Relaxed surfaces of FeC2N2S2 (C2/m)

Miller indices refer to the conventional cell with roughly a = 10.6 Å, b = 3.7 Å, c = 6.2 Å, beta = 105.0°. A slab's termination, or an adsorbate's site, needn't be the most stable one. Unless it was free, the lattice is the bulk crystal's, which may come from another functional.

A (311) slab (12 C, 6 Fe, 12 N and 12 S atoms), relaxed in r2SCAN+rVV10 with the first 18 atoms held:
42
Lattice="7.1331 0 0 1.716 7.446 0 0 0 28.7394" pbc="T T F"
N 1.017 3.657 11.654
C 5.447 2.398 12.205
C 1.481 2.74 12.21
N 5.911 1.482 12.761
S 2.114 1.462 13.02
Fe 0 0 13.289
S 6.735 5.984 13.557
N 2.938 5.964 13.816
C 7.368 4.706 14.367
C 3.402 5.048 14.372
N 7.832 3.789 14.923
S 4.036 3.769 15.183
Fe 1.921 2.307 15.451
S 6.94 0.846 15.719
N 3.144 0.825 15.978
C 2.156 7.013 16.53
C 5.324 7.355 16.534
N 2.621 6.097 17.086
S 2.402 5.929 7.139
C 3.393 4.861 7.754
N 4.143 4.051 8.209
S 2.896 1.095 9.012
Fe 4.765 2.588 9.168
N 6.241 1.344 9.474
C 5.299 7.285 9.759
C 6.725 0.43 10.026
N 5.819 6.374 10.292
S 1.955 6.616 10.844
Fe 6.977 5.187 11.258
S 4.822 3.666 11.386
S 5.949 6.087 17.353
Fe 3.793 4.566 17.482
S 1.682 3.137 17.896
N 4.952 3.378 18.447
C 2.329 1.877 18.713
C 5.471 2.467 18.979
N 2.813 0.963 19.264
Fe 6.005 7.165 19.572
S 6.158 1.211 19.726
N 6.622 5.702 20.533
C 7.37 4.891 20.988
S 1.225 3.82 21.604

A (311) slab (20 C, 10 Fe, 20 N and 20 S atoms), relaxed in r2SCAN+rVV10 with the first 18 atoms held:
70
Lattice="7.1331 0 0 1.716 7.446 0 0 0 37.3885" pbc="T T F"
N 3.144 0.825 15.978
C 2.156 7.013 16.53
C 5.324 7.355 16.534
N 2.621 6.097 17.086
S 5.957 6.076 17.345
Fe 3.843 4.614 17.613
S 1.728 3.153 17.881
N 5.065 3.132 18.141
C 2.362 1.874 18.692
C 5.529 2.216 18.697
N 2.826 0.958 19.248
S 6.163 0.937 19.507
Fe 5.764 6.922 19.775
S 3.65 5.46 20.044
N 6.986 5.44 20.303
C 4.283 4.181 20.854
C 7.451 4.523 20.859
N 4.747 3.265 21.41
S 2.476 5.943 7.125
C 3.436 4.864 7.768
N 4.164 4.046 8.245
S 2.881 1.091 9.049
Fe 4.753 2.572 9.206
N 6.225 1.321 9.499
C 5.27 7.281 9.809
C 6.708 0.4 10.039
N 5.777 6.368 10.351
S 1.93 6.575 10.844
Fe 6.941 5.176 11.305
S 4.802 3.632 11.439
N 0.998 3.634 11.605
C 5.433 2.357 12.24
C 1.48 2.725 12.163
N 5.919 1.435 12.773
S 2.142 1.465 12.969
Fe 1.746 7.439 13.271
S 6.723 5.998 13.613
N 2.953 5.959 13.824
C 7.342 4.689 14.382
C 3.41 5.038 14.378
N 7.831 3.768 14.909
S 4.038 3.754 15.183
Fe 1.911 2.304 15.456
S 6.954 0.847 15.712
S 0.937 3.243 21.676
Fe 5.98 1.787 21.933
S 3.853 0.335 22.205
N 7.193 0.322 22.479
C 6.198 6.498 23.011
C 2.265 6.847 23.006
N 6.656 5.577 23.565
S 2.886 5.539 23.775
Fe 7.863 4.097 24.117
S 5.75 2.625 24.42
N 1.974 2.655 24.615
C 2.459 1.733 25.148
C 6.412 1.365 25.226
N 6.895 0.456 25.784
S 3.091 0.458 25.949
Fe 2.668 6.36 26.083
S 7.68 4.96 26.544
N 3.833 5.167 27.036
C 1.187 3.689 27.349
C 4.34 4.255 27.579
N 1.671 2.768 27.889
Fe 3.142 1.517 28.182
S 5.014 3 28.34
N 3.737 0.043 29.14
C 6.182 6.673 29.616
S 7.145 5.595 30.258

A (11-2) slab (20 C, 10 Fe, 20 N and 20 S atoms), relaxed in r2SCAN+rVV10:
70
Lattice="8.9072 0 0 2.0883 10.9607 0 0 0 27.9302" pbc="T T F"
S 8.602 5.285 7.22
S 9.647 10.765 7.22
C 8.186 3.828 7.813
C 9.23 9.308 7.813
N 7.88 2.782 8.246
N 8.925 8.262 8.246
Fe 7.323 1.179 9.221
Fe 8.367 6.659 9.221
S 4.904 1.546 9.34
S 5.948 7.026 9.34
C 4.488 0.085 9.965
C 5.533 5.566 9.965
N 5.259 4.525 10.419
N 6.303 10.005 10.419
N 8.469 5.138 10.486
N 9.513 10.618 10.486
C 8.193 4.079 10.899
C 9.237 9.559 10.899
S 7.764 2.587 11.434
S 8.808 8.068 11.434
Fe 5.239 2.915 11.598
Fe 6.283 8.395 11.598
S 2.667 3.242 11.786
S 3.712 8.722 11.786
C 2.213 1.781 12.376
C 3.257 7.262 12.376
N 5.153 1.274 12.715
N 6.197 6.754 12.715
N 1.915 0.741 12.817
N 2.959 6.221 12.817
C 4.865 0.237 13.17
C 5.909 5.717 13.17
S 5.472 4.269 13.798
S 6.516 9.75 13.798
Fe 2.908 4.591 13.965
Fe 3.952 10.071 13.965
S 9.251 4.912 14.132
S 10.295 10.392 14.132
C 8.814 3.464 14.761
C 9.858 8.944 14.761
N 2.856 2.96 15.113
N 3.901 8.44 15.113
N 8.526 2.427 15.215
N 9.57 7.907 15.215
C 2.558 1.92 15.554
C 3.602 7.4 15.554
S 2.104 0.459 16.144
S 3.148 5.939 16.144
Fe 8.439 0.786 16.332
Fe 9.484 6.267 16.332
S 5.915 1.114 16.496
S 6.959 6.594 16.496
C 6.529 5.103 17.031
C 7.573 10.583 17.031
N 6.253 4.044 17.444
N 7.298 9.524 17.444
N 9.463 4.657 17.511
N 10.508 10.137 17.511
C 9.19 3.615 17.965
C 10.234 9.096 17.965
S 8.774 2.155 18.59
S 9.818 7.636 18.59
Fe 6.356 2.522 18.709
Fe 7.4 8.002 18.709
N 5.798 0.919 19.684
N 6.842 6.4 19.684
C 6.536 5.354 20.117
C 7.58 10.834 20.117
S 6.12 3.896 20.71
S 7.164 9.377 20.71

A (001) slab (8 C, 4 Fe, 8 N and 8 S atoms), relaxed in r2SCAN+rVV10:
28
Lattice="5.5895 0 0 -2.4704 6.9756 0 0 0 23.2517" pbc="T T F"
S 3.103 3.058 7.062
S 1.868 6.546 7.062
C 0.264 0.1 7.398
C -0.971 3.588 7.398
N 1.336 0.485 7.661
N 0.101 3.973 7.661
Fe 2.96 1.042 8.675
Fe 1.725 4.529 8.675
N 4.584 1.597 9.688
N 3.349 5.084 9.688
C 0.065 1.982 9.951
C -1.17 5.469 9.951
S 1.581 2.513 10.287
S 0.346 6.001 10.287
S 0.224 0.084 12.964
S -1.011 3.572 12.964
C 1.74 0.616 13.301
C 0.505 4.103 13.301
N 2.811 1.001 13.564
N 1.576 4.488 13.564
Fe 4.434 1.556 14.576
Fe 3.199 5.043 14.576
N 0.469 2.112 15.591
N -0.766 5.6 15.591
C 1.541 2.497 15.854
C 0.306 5.985 15.854
S 3.056 3.027 16.19
S 1.821 6.515 16.19

A (112) slab (20 C, 10 Fe, 20 N and 20 S atoms), relaxed in r2SCAN+rVV10:
70
Lattice="10.6049 0 0 -4.8662 10.0408 0 0 0 23.6414" pbc="T T F"
N 1.561 2.199 7.047
N -0.87 7.224 7.05
S 3.665 0.35 7.125
C 2.445 1.429 7.078
S 1.237 5.377 7.117
C 0.016 6.455 7.076
Fe -0.08 3.055 7.712
N -1.742 4.036 7.673
C 7.984 4.818 7.709
S 6.782 5.896 7.744
Fe -2.516 8.075 7.712
N -4.181 9.054 7.678
C 5.548 9.84 7.715
S 9.217 0.882 7.752
C 4.396 3.702 9.244
N 3.515 4.469 9.221
C 1.959 8.725 9.248
N 1.08 9.493 9.231
S 5.62 2.61 9.318
S 3.185 7.634 9.305
Fe 1.85 5.483 9.644
Fe 4.278 0.464 9.655
N 2.586 1.405 10.102
C 1.71 2.179 10.109
S 0.516 3.305 10.08
N 0.162 6.426 10.102
C -0.72 7.193 10.109
S -1.922 8.311 10.075
C 8.786 0.97 11.401
N 7.914 1.747 11.384
C 6.349 5.988 11.389
N 5.47 6.758 11.367
S 7.582 4.908 11.464
S 5.134 9.909 11.462
Fe 6.228 2.727 11.821
Fe 3.795 7.747 11.821
S 4.875 0.546 12.177
C 3.67 4.484 12.241
S 2.457 5.585 12.179
N 4.543 3.707 12.257
N 2.12 8.736 12.274
C 1.242 9.506 12.252
C 0.141 3.275 13.532
N -0.735 4.048 13.539
C -2.295 8.301 13.532
N -3.176 9.068 13.54
S 1.336 2.149 13.561
S -1.092 7.183 13.566
Fe 8.178 4.989 13.986
Fe 5.741 10.011 13.997
S 6.837 2.843 14.323
S 4.405 7.86 14.336
N 8.942 0.985 14.421
C 8.061 1.752 14.397
N 6.511 6.001 14.41
C 5.632 6.77 14.394
C 4.473 0.635 15.932
Fe 1.932 2.398 15.929
S 3.24 4.572 15.89
C 2.043 5.654 15.926
Fe -0.498 7.419 15.929
S 0.808 9.599 15.897
N 3.594 1.417 15.968
N 1.167 6.44 15.964
S 0.615 0.076 16.524
S -1.813 5.104 16.516
N 0.291 3.255 16.594
C -0.594 4.024 16.563
N -2.145 8.27 16.591
C -3.03 9.039 16.565

A (31-1) slab (12 C, 6 Fe, 12 N and 12 S atoms), relaxed in r2SCAN+rVV10 with the first 30 atoms held:
42
Lattice="7.1289 0 0 3.1012 6.4934 0 0 0 33.6037" pbc="T T F"
N 4.198 0.027 11.623
S 8.31 3.537 12.032
N 4.496 3.297 12.057
C 4.966 2.661 12.916
Fe 8.503 5.891 13.08
C 1.81 2.627 13.245
S 5.594 1.751 14.129
N 2.28 1.991 14.104
N 2.577 5.261 14.538
S 6.392 5.5 14.513
C 3.048 4.624 15.397
Fe 3.483 1.361 15.561
C 7.02 4.591 15.726
S 3.676 3.715 16.61
N 7.49 3.954 16.585
N 4.687 0.731 17.018
S 1.373 0.97 16.994
C 5.157 0.094 17.878
Fe 8.694 3.324 18.042
C 2.001 0.061 18.207
S 8.886 5.679 19.091
N 5.572 5.918 19.066
N 2.768 2.694 19.499
S 6.583 2.934 19.475
C 3.239 2.058 20.359
Fe 6.776 5.288 20.523
C 7.211 2.025 20.688
N 7.682 1.388 21.547
S 3.867 1.149 21.572
N 7.979 4.658 21.98
S 6.677 1.438 9.055
S 3.051 1.517 9.552
C 10.024 6.45 9.558
N 3.076 5.333 9.934
Fe 3.168 3.609 10.658
C 3.725 0.665 10.757
C 8.452 4.02 22.846
Fe 1.88 1.077 22.946
N 5.073 5.847 23.671
C 5.254 4.729 24.045
S 1.997 3.169 24.052
S 5.5 3.247 24.547

A (101) slab (20 C, 10 Fe, 20 N and 20 S atoms), relaxed in r2SCAN+rVV10:
70
Lattice="7.4001 0 0 -0.0359 13.4624 0 0 0 26.6756" pbc="T T F"
S 0.057 9.797 6.891
C 0.038 8.23 7.135
N 0.017 7.053 7.317
N 7.344 3.505 7.475
C 7.273 2.355 7.685
S 7.169 0.753 8.037
Fe 7.321 5.363 8.101
S 5.399 5.384 9.476
S 1.812 5.325 9.567
N 1.779 12.189 9.616
C 1.922 3.716 9.686
N 5.541 12.206 9.747
N 1.966 2.542 9.76
C 5.393 3.785 9.778
Fe 1.585 0.66 9.878
C 1.788 11.051 9.896
N 5.395 2.629 9.979
C 5.522 11.058 9.967
Fe 5.643 0.693 10.09
S 1.801 9.475 10.329
S 5.517 9.456 10.328
S 3.636 0.661 11.621
S 7.375 0.715 11.784
N 7.367 7.43 12.02
N 3.671 7.45 12.041
Fe 7.366 9.424 12.141
C 3.596 12.547 12.054
C -0.024 12.565 12.131
Fe 3.679 9.435 12.156
C 3.655 6.318 12.33
C 7.343 6.301 12.32
N 3.599 11.41 12.324
N 7.367 11.416 12.336
S 3.648 4.737 12.757
S 7.322 4.727 12.786
S 5.517 9.429 13.938
S 1.792 9.419 13.967
N 1.84 2.747 14.4
N 5.472 2.74 14.388
C 1.784 7.838 14.395
C 5.496 7.855 14.404
C 5.463 1.592 14.593
Fe 1.76 4.722 14.569
Fe 5.474 4.732 14.584
C 1.842 1.609 14.669
N 1.767 6.706 14.683
N 5.472 6.726 14.704
S 5.462 13.441 14.938
S 1.837 0.033 15.103
S 3.637 4.681 16.395
S 7.322 4.7 16.397
Fe 7.229 0.001 16.632
N 0.043 11.528 16.746
Fe 3.887 0.032 16.844
C 3.65 3.104 16.827
C 7.317 3.099 16.757
C 0.046 10.373 16.946
N 7.298 1.95 16.978
C 3.517 10.439 17.036
N 3.472 11.613 16.96
N 3.659 1.966 17.107
S 0.042 8.773 17.249
S 3.628 8.83 17.158
Fe 5.52 8.793 18.624
S 5.666 13.403 18.684
C 5.564 11.801 19.038
N 5.494 10.651 19.249
N 5.423 7.103 19.406
C 5.403 5.925 19.588
S 5.383 4.359 19.832

A (010) slab (24 C, 12 Fe, 24 N and 24 S atoms), relaxed in r2SCAN+rVV10:
84
Lattice="10.7316 0 0 -3.8471 11.569 0 0 0 25.2674" pbc="T T F"
N 0.916 1.545 6.939
C 1.699 2.425 6.983
S 2.779 3.626 7.043
S 4.015 7.926 6.995
C 5.138 9.088 6.982
N 5.933 9.958 6.966
Fe 6.865 11.545 7.509
N 5.35 4.488 8.758
C 6.119 5.375 8.827
C 0.747 6.138 8.827
N 1.514 7.028 8.766
S -0.319 4.92 8.924
S 7.182 6.596 8.923
N 3.29 10.452 8.869
C 4.072 11.319 8.922
C 2.76 0.23 8.974
S 9.047 0.941 9.022
N 3.529 1.109 8.972
Fe 4.123 3.002 9.022
Fe 2.679 8.57 9.016
S -2.199 10.585 9.014
Fe 8.8 5.767 10.662
N -1.06 7.572 10.734
S 0.938 9.55 10.747
N 0.838 1.766 10.755
S 5.902 2.021 10.766
C 1.61 2.642 10.779
C 7.1 3.145 10.775
S 2.737 3.838 10.812
N 7.936 3.961 10.757
S 4.069 7.695 10.822
C -0.234 8.397 10.756
C 5.206 8.881 10.772
N 5.989 9.747 10.766
Fe 6.872 11.537 10.786
S 9.16 0.868 12.643
Fe 4.436 2.859 12.643
N 5.262 4.663 12.605
S -0.416 4.9 12.641
C 6.088 5.493 12.628
N 3.369 10.412 12.631
C 4.166 11.266 12.641
C 2.675 0.266 12.655
N 3.472 1.12 12.667
C 0.753 6.038 12.668
S 7.257 6.632 12.656
N 1.579 6.869 12.689
Fe 2.406 8.673 12.654
S -2.32 10.664 12.651
N 0.852 1.785 14.53
C 1.635 2.653 14.522
C 7.075 3.135 14.542
S 2.771 3.84 14.47
N -1.095 7.571 14.54
S 4.105 7.693 14.478
C -0.258 8.386 14.522
C 5.232 8.889 14.515
S 0.942 9.508 14.532
N 6.004 9.766 14.541
Fe 6.853 11.565 14.512
S 5.902 1.984 14.551
N 7.901 3.96 14.563
Fe 8.774 5.765 14.636
S 9.039 0.946 16.28
Fe 4.158 2.966 16.28
Fe 2.722 8.526 16.272
N 3.312 10.42 16.322
S -2.206 10.593 16.273
C 4.081 11.299 16.32
C 2.768 0.215 16.374
N 3.55 1.083 16.428
S -0.342 4.936 16.375
S 7.162 6.611 16.375
N 5.324 4.507 16.529
C 6.094 5.395 16.469
C 0.723 6.156 16.468
N 1.494 7.041 16.536
Fe 6.858 11.557 17.786
S 4.068 7.901 18.248
N 0.905 1.576 18.329
C 1.701 2.445 18.314
S 2.824 3.607 18.302
C 5.144 9.106 18.312
N 5.924 9.988 18.358

A (001) slab with CO added as an adsorbate (17 C, 8 Fe, 16 N, 1 O and 16 S atoms), relaxed in r2SCAN+rVV10 with the first 28 atoms held:
58
Lattice="3.119 6.9756 0 -8.0599 6.9756 0 0 0 23.2517" pbc="T T F"
S -2.486 3.058 5.812
S -3.721 6.546 5.812
S 1.868 6.546 5.812
S -4.957 10.033 5.812
C -0.971 3.588 6.148
C -7.796 7.076 6.148
C -2.206 7.076 6.148
C -3.441 10.564 6.148
N 0.101 3.973 6.411
N -6.724 7.461 6.411
N -1.134 7.461 6.411
N -2.37 10.948 6.411
Fe -3.864 4.529 7.425
Fe 1.725 4.529 7.425
Fe -5.1 8.017 7.425
Fe 0.49 8.017 7.425
N -1.006 1.597 8.438
N -2.241 5.084 8.438
N -3.476 8.572 8.438
N -4.711 12.06 8.438
C 0.065 1.982 8.701
C -1.17 5.469 8.701
C -2.405 8.957 8.701
C -3.64 12.445 8.701
S -5.244 6.001 9.037
S 0.346 6.001 9.037
S -6.479 9.489 9.037
S -0.889 9.489 9.037
S -1.003 3.586 11.698
S -7.836 7.064 11.728
S -2.242 7.057 11.727
S -3.481 10.535 11.748
C 0.507 4.111 12.055
C -6.318 7.587 12.065
C -0.733 7.604 12.06
C -1.963 11.074 12.062
N -4.01 4.486 12.318
N 1.576 4.494 12.331
N -5.248 7.97 12.336
N 0.337 7.995 12.322
Fe -1.154 1.558 13.335
Fe -2.385 5.041 13.333
Fe -3.628 8.537 13.348
Fe -4.857 12.013 13.342
N 0.472 2.107 14.347
N -0.765 5.606 14.35
N -6.346 5.577 14.354
N -2.003 9.091 14.366
C -5.276 5.968 14.614
C 0.307 5.987 14.617
C -6.52 9.466 14.626
C -0.929 9.477 14.619
S -2.529 3.039 14.929
S -3.772 6.517 14.957
S 1.824 6.51 14.951
S -5.012 9.991 14.989
O -6.752 7.587 17.314
C -6.659 6.504 17.613

A (001) slab (16 C, 8 Fe, 16 N and 16 S atoms), relaxed in r2SCAN+rVV10 with the first 28 atoms held:
56
Lattice="3.119 6.9756 0 -8.0599 6.9756 0 0 0 23.2517" pbc="T T F"
S -2.486 3.058 5.812
S -3.721 6.546 5.812
S 1.868 6.546 5.812
S -4.957 10.033 5.812
C -0.971 3.588 6.148
C -7.796 7.076 6.148
C -2.206 7.076 6.148
C -3.441 10.564 6.148
N 0.101 3.973 6.411
N -6.724 7.461 6.411
N -1.134 7.461 6.411
N -2.37 10.948 6.411
Fe -3.864 4.529 7.425
Fe 1.725 4.529 7.425
Fe -5.1 8.017 7.425
Fe 0.49 8.017 7.425
N -1.006 1.597 8.438
N -2.241 5.084 8.438
N -3.476 8.572 8.438
N -4.711 12.06 8.438
C 0.065 1.982 8.701
C -1.17 5.469 8.701
C -2.405 8.957 8.701
C -3.64 12.445 8.701
S -5.244 6.001 9.037
S 0.346 6.001 9.037
S -6.479 9.489 9.037
S -0.889 9.489 9.037
S -1.003 3.586 11.699
S -7.836 7.065 11.728
S -2.242 7.058 11.724
S -3.482 10.536 11.75
C 0.508 4.111 12.057
C -6.319 7.588 12.065
C -0.733 7.604 12.059
C -1.964 11.077 12.064
N -4.011 4.489 12.32
N 1.577 4.494 12.333
N -5.248 7.97 12.334
N 0.336 7.996 12.321
Fe -1.156 1.558 13.336
Fe -2.386 5.044 13.333
Fe -3.627 8.535 13.346
Fe -4.857 12.016 13.345
N 0.471 2.106 14.35
N -0.764 5.608 14.35
N -6.35 5.582 14.362
N -2.002 9.09 14.364
C -5.28 5.972 14.62
C 0.308 5.99 14.617
C -6.52 9.464 14.626
C -0.929 9.477 14.617
S -2.53 3.041 14.927
S -3.772 6.519 14.956
S 1.825 6.512 14.952
S -5.011 9.988 14.985
